Relaxed structures from a DFT study of interstitial H near the interface of amorphous HfO2 on amorphous InGa3Zn2O8

They can include metastable forms and reference structures, such as a clean host or a free molecule. Learned potentials proposed many of the starting structures, and made any amorphous part.

A periodic cell (Ga30HHf40In10O160Zn20, charge +1), relaxed in r2SCAN:
261
Lattice="11 0 0 0 11 0 0 0 25.96" pbc="T T T"
O 6.318 8.387 0.03
Ga 0.844 4.711 0.299
Ga 1.765 9.32 0.533
O 4.451 0.049 0.613
O 1.581 1.399 0.57
O 4.536 5.769 0.749
O 0.595 7.913 0.745
Zn 4.98 1.966 0.836
O 3.463 8.513 0.87
In 9.16 2.703 0.958
O 10.245 5.734 0.984
H 2.802 1.897 1.437
O 7.686 9.972 1.412
Zn 7.061 0.758 1.656
O 1.851 5.522 1.69
O 7.192 5.823 1.702
Zn 7.052 7.926 1.806
In 9.731 9.79 1.837
O 0.851 10.256 1.889
O 6.482 2.651 2.016
Ga 4.491 9.797 2.032
O 3.493 2.273 2.074
Ga 0.723 1.287 2.184
Zn 5.702 4.623 2.151
O 9.819 1.023 2.273
Ga 0.521 6.757 2.27
O 9.015 7.754 2.328
O 0.723 3.173 2.416
In 3.466 6.789 2.435
Ga 8.898 5.662 2.574
O 8.951 3.77 2.714
Zn 2.607 3.891 2.776
O 5.211 8.111 2.851
O 5.703 0.093 3.013
O 1.706 7.887 3.126
O 3.276 10.232 3.347
O 4.25 4.944 3.414
Zn 3.953 1.04 3.64
O 10.585 5.866 3.608
Zn 7.56 2.86 3.704
Ga 1.499 9.689 3.675
Ga 0.149 4.124 3.916
O 1.12 0.742 4.028
O 10.109 9.717 4.002
O 8.123 6.086 4.305
In 9.001 7.976 4.521
Ga 6.696 10.662 4.476
In 10.043 0.8 4.577
O 1.882 4.362 4.636
Ga 5.392 7.891 4.716
O 7.043 8.903 4.707
O 7.976 1.033 4.849
O 3.462 6.968 4.863
O 10.267 2.962 5.049
O 6.522 3.599 5.079
O 3.629 1.983 5.221
Ga 3.467 5.12 5.199
O 1.582 9.359 5.54
Ga 7.164 5.212 5.567
O 5.844 6.455 5.737
O 5.859 0.292 5.979
In 1.872 1.252 6.017
Ga 2.731 8.084 6.118
Zn 5.005 2.899 6.173
O 4.546 8.741 6.338
O 9.736 7.911 6.46
O 10.817 0.339 6.56
Zn 0.011 9.321 6.698
Ga 7.443 1.146 6.766
Ga 10.438 3.418 6.821
O 4.063 4.542 6.854
Ga 4.735 10.417 7.125
O 1.036 2.65 7.331
O 7.927 5.202 7.265
O 10.521 5.162 7.304
O 3.014 0.034 7.384
Zn 5.64 7.281 7.426
O 9.063 2.319 7.544
O 6.292 2.359 7.561
Ga 9.106 6.633 7.626
O 2.017 7.476 7.696
O 8.317 10.768 7.732
Ga 9.921 0.64 8.215
O 7.402 7.671 8.211
Zn 0.919 5.912 8.275
O 5.793 10.44 8.604
In 7.676 3.63 8.678
O 0.383 9.85 8.655
Ga 4.195 4.685 8.787
Ga 7.446 9.443 8.84
O 4.537 6.684 8.885
Ga 2.193 10.362 8.905
Zn 1.77 2.678 9.028
O 3.767 2.879 9.14
Zn 5.461 1.562 9.181
O 10.2 6.929 9.207
Ga 2.847 7.42 9.439
O 5.997 4.646 9.584
O 2.365 5.487 9.581
O 3.471 9.206 9.555
O 1.945 0.796 9.979
O 9.912 1.033 10.037
Ga 10.712 8.717 10.014
O 7.179 2.062 10.075
O 8.936 9.37 10.11
In 6.319 6.661 10.191
O 8.861 4.181 10.432
O 6.42 8.851 10.468
O 1.345 7.87 10.587
Ga 9.558 5.889 10.675
Ga 4.865 9.906 10.682
O 4.84 0.726 10.779
O 1.137 3.167 10.765
Ga 8.304 0.941 11.008
Zn 0.489 0.465 11.154
In 3.317 2.02 11.209
O 8.153 6.888 11.166
Ga 1.849 4.838 11.406
Zn 7.236 3.482 11.556
O 3.55 4.054 11.664
O 10.977 5.345 11.681
Ga 7.948 8.825 11.675
O 0.073 9.619 11.842
O 5.085 6.706 11.872
In 10.28 3.152 12.014
O 7.684 10.694 12.205
O 4.516 9.384 12.39
O 8.363 2.111 12.493
Ga 4.745 5.079 12.518
Ga 1.144 8.062 12.485
O 10.994 1.302 12.836
O 2.11 6.343 12.802
O 2.825 0.96 12.929
O 6.239 4.131 12.975
Zn 5.699 8.079 13.197
O 1.294 3.748 13.332
O 10.595 7.434 13.402
O 7.601 8.262 13.37
Zn 10.37 10.408 13.468
Zn 3.458 10.236 13.636
O 9.71 4.209 13.794
Hf 0.245 5.542 13.863
O 2.118 8.632 14.049
Hf 7.421 0.805 14.086
Hf 1.583 1.975 14.094
O 4.291 5.248 14.36
Zn 8.936 7.494 14.526
O 5.745 2.024 14.696
Hf 3.185 6.934 14.695
O 8.916 10.667 14.737
Hf 5.718 4.014 15.04
O 4.924 7.951 14.97
O 0.503 10.741 15.06
O 8.494 2.133 15.332
O 1.663 5.685 15.349
O 6.127 10.611 15.273
O 3.066 2.477 15.485
O 3.297 10.592 15.531
O 7.31 5.061 15.593
O 10.072 5.96 15.608
O 0.45 2.134 15.774
Hf 9.121 4.101 15.786
Hf 9.948 0.83 16.111
Hf 4.61 0.99 16.099
O 7.963 7.892 16.148
Hf 1.573 9.45 16.151
Hf 6.174 8.852 16.427
O 2.713 7.665 16.595
O 0.004 8.102 16.712
O 5.407 3.915 17.029
O 10.963 4.1 17.023
Hf 1.845 2.976 17.145
Hf 0.694 6.199 17.069
O 5.487 7.155 17.538
O 10.108 10.372 17.52
O 5.94 1.169 17.616
O 8.45 4.251 17.704
Hf 9.144 8.48 17.742
Hf 6.856 5.602 17.798
O 3.491 1.845 17.88
O 9.521 1.812 17.897
O 7.492 9.678 17.914
O 2.148 10.09 17.895
O 2.191 4.808 18.005
O 4.95 9.673 17.951
Hf 3.696 8.047 18.425
O 1.038 1.793 18.58
O 8.247 6.824 18.672
Hf 5.277 2.815 18.79
Hf 10.076 3.62 18.875
O 10.768 5.731 18.893
O 1.665 7.479 18.976
Hf 6.399 10.903 19.219
Hf 10.063 0.403 19.271
Hf 2.647 0.489 19.312
O 6.086 4.736 19.423
O 10.149 8.4 19.545
O 3.852 6.435 19.677
O 6.918 2.064 19.778
Hf 1.792 5.587 19.915
O 4.609 0.905 19.997
O 3.238 9.374 20.099
O 8.356 10.774 20.133
O 8.857 4.502 20.227
O 0.772 10.755 20.17
O 0.718 3.882 20.343
O 4.158 3.421 20.398
Hf 9.486 6.465 20.421
O 9.83 2.069 20.501
Hf 0.988 8.737 20.503
O 6.143 9.711 20.959
O 2.328 1.587 21.153
Hf 7.652 3.222 21.243
Hf 4.761 5.29 21.155
O 0.421 6.759 21.259
O 8.083 7.64 21.323
Hf 0.535 2.294 21.571
O 2.666 5.561 21.744
Hf 8.109 9.587 21.807
Hf 4.361 8.994 21.851
O 10.277 9.463 21.919
Hf 4.199 1.966 21.95
O 6.662 4.851 21.979
O 5.324 7.137 22.02
O 2.273 8.391 22.178
O 6.225 2.088 22.434
O 9.184 5.626 22.457
O 4.171 10.913 22.497
O 4.255 3.946 22.858
Hf 7.273 6.611 22.927
O 8.656 2.82 22.982
Hf 1.617 6.704 23.075
O 0.468 3.481 23.157
O 0.412 0.925 23.325
O 7.284 8.632 23.53
O 8.676 10.739 23.491
Hf 10.668 10.098 23.728
Hf 9.71 4.357 23.907
O 0.25 8.107 23.935
O 3.236 1.706 23.989
O 4.325 8.898 24.004
Hf 7.094 2.107 24.293
O 3.147 6.365 24.372
O 6.076 0.254 24.546
O 5.827 5.931 24.473
Hf 3.918 10.817 24.529
O 0.315 5.698 24.586
Hf 1.387 2.132 24.726
Hf 4.141 4.495 24.713
O 8.51 6.371 24.716
O 1.889 10.215 24.906
Hf 7.507 9.932 25.14
O 5.511 3.039 25.276
O 8.156 3.76 25.27
O 2.349 3.871 25.415
Hf 10.177 7.282 25.407
Hf 4.666 7.439 25.353
O 9.587 9.356 25.528
O 10.735 3.248 25.632
Zn 7.188 5.377 25.806
O 8.088 1.132 25.868

A periodic cell (Ga30HHf40In10O160Zn20, net moment 1 μB), relaxed in r2SCAN:
261
Lattice="11 0 0 0 11 0 0 0 25.96" pbc="T T T"
O 0.99 1.234 0.241
Ga 0.865 4.798 0.245
Ga 1.854 9.205 0.646
O 4.531 5.72 0.735
O 0.622 7.878 0.738
O 4.329 10.979 0.655
O 3.524 8.415 0.935
Zn 4.782 1.882 1.012
In 9.5 2.58 1.046
O 10.262 5.746 0.952
O 7.672 9.922 1.357
O 1.846 5.456 1.721
O 7.183 5.87 1.724
Zn 7.272 0.817 1.75
Zn 7.091 7.949 1.808
In 9.757 9.839 1.842
O 0.981 10.338 1.893
O 6.261 2.614 2.118
Zn 5.732 4.569 2.136
Ga 4.524 9.771 2.106
Ga 1.403 1.298 2.167
O 3.163 2.022 2.188
O 0.508 2.977 2.271
Ga 0.506 6.732 2.281
O 9.101 7.762 2.319
O 9.341 0.912 2.409
In 3.483 6.751 2.515
O 8.861 3.752 2.64
Ga 8.885 5.632 2.578
Zn 2.687 3.83 2.701
O 5.245 8.079 2.891
O 5.755 0.058 3.004
O 1.698 7.892 3.084
O 4.258 4.892 3.401
O 3.302 10.178 3.425
O 10.6 5.766 3.576
Zn 4.037 0.995 3.735
Zn 7.532 2.814 3.688
Ga 1.471 9.673 3.737
Ga 0.152 4.011 3.826
O 1.169 0.758 4.045
O 10.297 9.676 3.973
O 8.156 6.102 4.308
In 10.074 0.819 4.499
O 1.889 4.174 4.519
In 9.094 7.973 4.51
Ga 6.752 10.67 4.486
Ga 5.509 7.918 4.733
O 7.144 8.911 4.692
O 8.003 1.026 4.917
O 3.36 6.843 4.877
O 10.241 2.957 5.025
O 6.555 3.594 5.095
Ga 3.418 5.012 5.186
O 3.682 1.964 5.287
Ga 7.193 5.211 5.558
O 1.605 9.312 5.582
O 5.848 6.439 5.72
O 5.877 0.243 5.991
In 1.89 1.261 6.037
Ga 2.738 8.011 6.126
Zn 5.049 2.911 6.197
O 4.559 8.695 6.308
O 10.819 0.349 6.55
O 9.749 7.923 6.474
Zn 0.025 9.341 6.714
Ga 7.46 1.127 6.783
Ga 10.437 3.42 6.797
O 4.037 4.519 6.864
Ga 4.729 10.379 7.114
O 1.053 2.692 7.32
O 7.917 5.208 7.276
O 10.521 5.172 7.279
O 3.02 0.013 7.401
Zn 5.636 7.236 7.425
O 6.307 2.336 7.582
O 9.085 2.33 7.569
Ga 9.111 6.629 7.623
O 2.019 7.46 7.728
O 8.32 10.771 7.788
Ga 9.937 0.647 8.223
O 7.392 7.661 8.228
Zn 0.918 5.896 8.275
O 5.77 10.407 8.614
In 7.684 3.621 8.681
O 0.379 9.857 8.677
Ga 4.189 4.665 8.798
O 4.535 6.659 8.896
Ga 7.44 9.433 8.855
Ga 2.195 10.35 8.917
Zn 1.751 2.665 9.035
Zn 5.465 1.523 9.178
O 3.76 2.861 9.159
O 10.196 6.917 9.216
Ga 2.842 7.402 9.46
O 5.999 4.623 9.615
O 2.356 5.474 9.604
O 3.459 9.187 9.592
O 1.95 0.787 9.996
Ga 10.707 8.708 10.019
O 9.911 1.037 10.065
O 7.174 2.05 10.085
O 8.934 9.354 10.138
In 6.325 6.652 10.188
O 8.859 4.169 10.458
O 6.418 8.84 10.493
O 1.33 7.861 10.608
Ga 9.552 5.884 10.678
Ga 4.861 9.893 10.691
O 4.857 0.714 10.802
O 1.12 3.155 10.779
Ga 8.294 0.925 11.013
Zn 0.488 0.471 11.17
In 3.33 2.01 11.204
O 8.147 6.872 11.197
Ga 1.837 4.825 11.411
Zn 7.199 3.471 11.543
O 3.535 4.045 11.686
O 10.973 5.347 11.694
Ga 7.945 8.81 11.692
O 5.082 6.705 11.875
O 0.079 9.631 11.864
In 10.254 3.142 11.999
O 7.681 10.684 12.224
O 4.503 9.383 12.408
O 8.334 2.102 12.509
Ga 4.736 5.079 12.514
Ga 1.135 8.073 12.497
O 2.102 6.357 12.822
O 10.995 1.316 12.867
O 2.838 0.981 12.95
O 6.22 4.118 12.986
Zn 5.684 8.073 13.201
O 1.303 3.771 13.347
O 10.586 7.443 13.418
O 7.583 8.26 13.391
Zn 10.348 10.412 13.47
Zn 3.449 10.246 13.648
O 9.709 4.2 13.797
Hf 0.234 5.547 13.86
Hf 7.412 0.815 14.078
Hf 1.593 2.004 14.096
O 2.108 8.643 14.071
O 4.273 5.254 14.36
Zn 8.922 7.496 14.532
O 5.734 2.022 14.707
Hf 3.167 6.936 14.698
O 8.892 10.672 14.745
Hf 5.684 4.011 15.04
O 4.908 7.952 14.981
O 0.462 10.71 15.076
O 8.493 2.142 15.331
O 6.103 10.616 15.285
O 1.644 5.692 15.356
O 3.078 2.506 15.508
O 3.269 10.614 15.546
O 7.277 5.068 15.583
O 10.049 5.967 15.609
O 0.482 2.102 15.797
Hf 9.086 4.116 15.77
Hf 9.939 0.832 16.105
Hf 4.604 0.993 16.114
O 7.936 7.887 16.157
Hf 1.56 9.449 16.154
Hf 6.153 8.862 16.425
O 2.696 7.666 16.607
O 10.983 8.103 16.721
O 5.395 3.924 17.037
O 10.938 4.093 17.014
Hf 0.666 6.198 17.065
Hf 1.835 2.975 17.165
O 10.076 10.373 17.518
O 5.942 1.188 17.628
O 5.459 7.174 17.555
O 8.415 4.258 17.696
Hf 9.121 8.479 17.742
Hf 6.824 5.619 17.795
O 3.483 1.849 17.902
O 9.508 1.812 17.893
O 4.924 9.698 17.946
O 7.47 9.676 17.922
O 2.122 10.085 17.913
O 2.167 4.82 18.009
Hf 3.673 8.067 18.433
O 1.029 1.79 18.612
O 8.225 6.828 18.674
Hf 5.275 2.829 18.803
Hf 10.027 3.632 18.858
O 10.736 5.747 18.887
O 1.644 7.5 18.988
Hf 6.386 10.911 19.225
Hf 10.04 0.397 19.262
Hf 2.654 0.482 19.325
O 6.045 4.771 19.416
O 10.127 8.422 19.547
O 3.825 6.453 19.694
O 6.906 2.085 19.807
Hf 1.77 5.612 19.915
O 4.617 0.907 20.006
O 3.23 9.398 20.109
O 8.336 10.785 20.136
O 8.826 4.506 20.229
O 0.75 10.786 20.2
O 0.701 3.893 20.3
O 4.173 3.421 20.426
Hf 9.46 6.469 20.425
O 9.791 2.075 20.481
Hf 0.959 8.754 20.51
O 6.125 9.71 20.959
O 2.355 1.596 21.144
Hf 4.739 5.296 21.171
Hf 7.645 3.219 21.29
O 0.406 6.774 21.26
O 8.047 7.648 21.306
Hf 0.537 2.278 21.464
O 2.643 5.553 21.746
Hf 8.086 9.587 21.809
Hf 4.346 9.005 21.871
O 10.252 9.457 21.915
Hf 4.225 1.971 21.976
O 6.641 4.857 21.975
O 5.302 7.144 22.043
O 2.264 8.413 22.175
O 9.149 5.652 22.436
O 6.235 2.091 22.499
O 4.196 10.921 22.514
O 4.249 3.944 22.895
Hf 7.256 6.622 22.929
O 8.652 2.843 23.023
O 0.442 3.507 23.05
Hf 1.626 6.721 23.08
O 0.452 0.917 23.24
O 7.288 8.632 23.531
O 8.672 10.737 23.488
Hf 10.639 10.126 23.713
Hf 9.633 4.405 23.94
O 0.259 8.15 23.933
O 3.197 1.691 23.998
O 4.293 8.902 24.034
Hf 7.095 2.14 24.408
O 3.146 6.357 24.376
Hf 1.333 2.32 24.501
O 0.321 5.737 24.538
O 5.845 5.904 24.481
O 6.065 0.257 24.631
Hf 3.959 10.831 24.56
O 8.535 6.346 24.706
Hf 4.187 4.476 24.776
O 1.926 10.21 25.063
Hf 7.511 9.938 25.175
O 8.143 3.767 25.308
O 5.444 2.968 25.381
O 2.359 3.864 25.445
Hf 10.18 7.32 25.405
Hf 4.673 7.417 25.371
O 10.744 3.37 25.525
O 9.609 9.373 25.528
Zn 7.211 5.383 25.848
H 1.353 0.347 25.851
O 8.173 1.139 25.859
O 6.337 8.342 25.954

A periodic cell (Ga30HHf40In10O160Zn20, net moment 1 μB), relaxed in r2SCAN:
261
Lattice="11 0 0 0 11 0 0 0 25.96" pbc="T T T"
O 6.256 8.443 0.062
Ga 0.866 4.844 0.182
O 0.621 1.335 0.381
Ga 1.819 9.339 0.545
O 4.428 5.847 0.619
O 4.259 0.124 0.709
O 0.508 8.073 0.823
O 3.507 8.541 0.89
O 10.293 5.839 0.952
H 3.458 0.502 1.12
Zn 4.918 2.16 1.07
In 9.72 2.432 1.066
O 7.736 9.963 1.342
O 1.84 5.475 1.668
Zn 7.34 0.825 1.764
O 7.131 5.755 1.795
Zn 7.073 7.913 1.795
In 9.812 9.789 1.818
O 1.073 10.363 1.938
O 3.18 1.975 2.129
Ga 1.348 1.294 2.161
Ga 4.55 9.655 2.152
O 6.402 2.509 2.258
Ga 0.565 6.765 2.263
O 8.995 7.746 2.306
O 0.623 3.042 2.378
In 3.535 6.67 2.403
O 9.398 0.869 2.498
Ga 8.925 5.646 2.508
O 9.015 3.749 2.581
Zn 2.599 3.792 2.714
Zn 6.03 4.402 2.786
O 5.251 7.99 2.883
O 5.768 10.957 2.965
O 1.815 7.838 3.085
O 4.217 4.82 3.388
O 3.358 10.16 3.456
O 10.623 5.846 3.568
Zn 4.102 0.975 3.704
Ga 1.544 9.614 3.723
Zn 7.937 2.713 3.812
Ga 0.097 4.069 3.862
O 10.357 9.586 3.943
O 1.21 0.759 4.072
O 8.213 6.044 4.289
In 9.097 7.927 4.497
Ga 6.762 10.608 4.461
In 10.142 0.705 4.555
O 1.843 4.213 4.575
Ga 5.462 7.842 4.744
O 7.123 8.848 4.691
O 6.571 3.684 4.819
O 8.047 0.95 4.943
O 3.471 6.838 4.896
O 10.14 2.967 5.015
O 3.739 2.017 5.206
Ga 3.401 4.998 5.184
Ga 7.262 5.201 5.561
O 1.633 9.26 5.573
O 5.918 6.408 5.746
O 5.881 0.212 5.958
In 1.969 1.293 6.01
Zn 5.138 2.936 6.095
Ga 2.767 7.973 6.138
O 4.582 8.661 6.344
O 9.754 7.899 6.468
O 10.868 0.31 6.568
Zn 0.063 9.287 6.717
Ga 7.461 1.035 6.799
Ga 10.446 3.393 6.794
O 4.093 4.493 6.836
Ga 4.753 10.351 7.111
O 1.088 2.696 7.281
O 10.544 5.148 7.28
O 7.963 5.152 7.265
O 3.05 0.016 7.377
Zn 5.667 7.212 7.438
O 6.354 2.344 7.498
O 9.125 2.286 7.583
Ga 9.14 6.604 7.627
O 2.031 7.426 7.73
O 8.359 10.709 7.777
Ga 9.964 0.603 8.226
O 7.423 7.616 8.241
Zn 0.935 5.859 8.29
O 5.819 10.422 8.59
In 7.725 3.581 8.676
O 0.398 9.823 8.675
Ga 4.217 4.64 8.775
O 4.551 6.626 8.894
Ga 7.465 9.394 8.862
Ga 2.214 10.336 8.889
Zn 1.758 2.65 9.014
Zn 5.454 1.538 9.139
O 3.777 2.842 9.141
O 10.217 6.893 9.222
Ga 2.86 7.38 9.462
O 6.027 4.59 9.598
O 2.371 5.451 9.607
O 3.489 9.173 9.552
O 1.95 0.772 9.964
O 7.172 2.017 10.048
Ga 10.729 8.686 10.029
O 9.908 0.999 10.06
O 8.951 9.317 10.144
In 6.332 6.619 10.2
O 8.868 4.15 10.454
O 6.425 8.821 10.48
O 1.359 7.849 10.613
Ga 9.559 5.868 10.682
Ga 4.873 9.884 10.68
O 4.851 0.705 10.769
O 1.122 3.131 10.755
Ga 8.292 0.911 11.01
Zn 0.497 0.452 11.153
In 3.319 1.986 11.201
O 8.15 6.848 11.204
Ga 1.838 4.79 11.41
Zn 7.174 3.458 11.511
O 3.539 4.017 11.688
O 10.982 5.325 11.691
Ga 7.952 8.791 11.697
O 5.067 6.691 11.866
O 0.092 9.613 11.868
In 10.241 3.139 12.002
O 7.686 10.666 12.219
O 4.515 9.376 12.394
O 8.301 2.1 12.491
Ga 4.718 5.07 12.523
Ga 1.139 8.051 12.502
O 10.95 1.3 12.825
O 2.112 6.332 12.834
O 2.786 0.938 12.921
O 6.231 4.136 12.962
Zn 5.683 8.058 13.194
O 1.286 3.729 13.328
O 10.587 7.413 13.404
O 7.585 8.238 13.394
Zn 10.347 10.413 13.464
Zn 3.45 10.229 13.632
O 9.704 4.196 13.807
Hf 0.245 5.524 13.864
Hf 7.396 0.814 14.076
Hf 1.536 1.947 14.092
O 2.1 8.633 14.068
O 4.293 5.248 14.375
Zn 8.913 7.446 14.538
O 5.705 2.033 14.691
Hf 3.167 6.927 14.708
O 8.904 10.688 14.737
Hf 5.745 4.027 15.024
O 4.903 7.953 14.971
O 0.513 10.815 15.053
O 8.441 2.148 15.333
O 6.103 10.627 15.266
O 1.649 5.672 15.371
O 3.004 2.442 15.492
O 3.292 10.585 15.53
O 7.327 5.08 15.578
O 10.059 5.967 15.607
O 0.365 2.221 15.749
Hf 9.127 4.095 15.8
Hf 9.918 0.865 16.104
Hf 4.581 1.006 16.103
Hf 1.553 9.479 16.14
O 7.929 7.892 16.159
Hf 6.149 8.878 16.416
O 2.678 7.683 16.599
O 10.972 8.133 16.695
O 5.401 3.956 17.012
Hf 1.806 3.013 17.138
O 10.941 4.141 17.057
Hf 0.668 6.233 17.072
O 5.454 7.199 17.544
O 10.091 10.405 17.505
O 5.929 1.223 17.605
O 8.422 4.29 17.713
Hf 9.114 8.515 17.732
Hf 6.834 5.647 17.785
O 3.474 1.901 17.885
O 9.49 1.851 17.887
O 4.924 9.727 17.926
O 7.471 9.719 17.896
O 2.119 10.127 17.884
O 2.171 4.844 18.013
Hf 3.667 8.096 18.417
O 1.018 1.813 18.556
O 8.218 6.866 18.677
Hf 5.258 2.866 18.784
Hf 10.031 3.666 18.893
O 10.73 5.786 18.899
O 1.632 7.529 18.969
Hf 6.375 10.954 19.205
Hf 10.031 0.434 19.258
Hf 2.64 0.53 19.308
O 6.047 4.799 19.404
O 10.112 8.461 19.537
O 3.821 6.5 19.684
O 6.89 2.118 19.792
Hf 1.759 5.638 19.91
O 4.601 0.957 19.978
O 3.218 9.439 20.073
O 8.322 10.82 20.125
O 0.741 10.811 20.178
O 0.697 3.924 20.325
O 8.83 4.546 20.264
O 4.16 3.473 20.414
Hf 9.438 6.523 20.433
O 9.817 2.103 20.472
Hf 0.951 8.79 20.484
O 6.105 9.755 20.934
O 2.332 1.639 21.124
Hf 4.732 5.35 21.17
Hf 7.606 3.262 21.279
O 0.385 6.818 21.251
O 8.02 7.696 21.313
Hf 0.525 2.319 21.53
O 2.632 5.602 21.731
Hf 4.334 9.037 21.829
Hf 8.052 9.634 21.808
O 10.208 9.487 21.924
Hf 4.186 2.057 21.968
O 6.634 4.909 21.972
O 5.285 7.193 22.023
O 2.249 8.461 22.134
O 6.205 2.135 22.507
O 9.137 5.741 22.475
O 4.18 10.983 22.463
O 4.241 4.01 22.891
O 8.67 2.842 22.959
Hf 7.246 6.667 22.961
O 0.44 3.484 23.135
Hf 1.597 6.779 23.053
O 0.408 0.93 23.232
O 7.231 8.686 23.539
O 8.611 10.796 23.485
Hf 10.597 10.164 23.717
Hf 9.62 4.412 23.907
O 3.153 1.745 23.975
O 0.304 8.229 23.969
O 4.278 8.959 23.96
O 3.1 6.404 24.335
Hf 7.111 2.193 24.395
O 0.304 5.803 24.512
O 5.817 5.98 24.462
Hf 3.932 10.895 24.454
O 6.014 0.307 24.735
Hf 1.253 2.181 24.655
Hf 4.118 4.531 24.783
O 8.472 6.472 24.777
O 1.99 10.337 24.992
O 8.029 3.885 25.123
Hf 7.491 9.975 25.183
Hf 4.643 7.48 25.31
O 5.437 3.058 25.39
O 2.323 3.829 25.449
Hf 10.166 7.352 25.394
O 10.67 3.499 25.524
O 9.572 9.405 25.488
O 8.207 1.235 25.863
Zn 7.1 5.389 25.889
